Relaxed crystal structures

SrY2O4 (Pnma), relaxed in HSEsol:
{"group": "Pnma", "cell": {"a": 9.96, "b": 3.378, "c": 11.802}, "sites": [["Sr", "4c", 0.2474, 0.25, 0.1496], ["Y", "4c", 0.0774, 0.25, 0.3879], ["Y", "4c", 0.0768, 0.25, 0.8894], ["O", "4c", 0.0746, 0.25, 0.5775], ["O", "4c", 0.2883, 0.25, 0.8246], ["O", "4c", 0.3739, 0.25, 0.5194], ["O", "4c", 0.4863, 0.25, 0.284]]}

SrPt2O6 (P-31m), no spin, relaxed in r2SCAN:
{"group": "P-31m", "cell": {"a": 5.256, "c": 5.293}, "sites": [["Sr", "1a", 0, 0, 0], ["Pt", "2d", "1/3", "2/3", 0.5], ["O", "6k", 0.3747, 0, 0.2972]]}

BaPd3O6 (Cmmm), no spin, relaxed in r2SCAN:
{"group": "Cmmm", "cell": {"a": 7.399, "b": 10.652, "c": 3.229}, "sites": [["Ba", "2a", 0, 0, 0], ["Pd", "2b", 0.5, 0, 0], ["Pd", "4f", 0.25, 0.25, 0.5], ["O", "4j", 0, 0.1846, 0.5], ["O", "8p", 0.1955, 0.3669, 0]]}
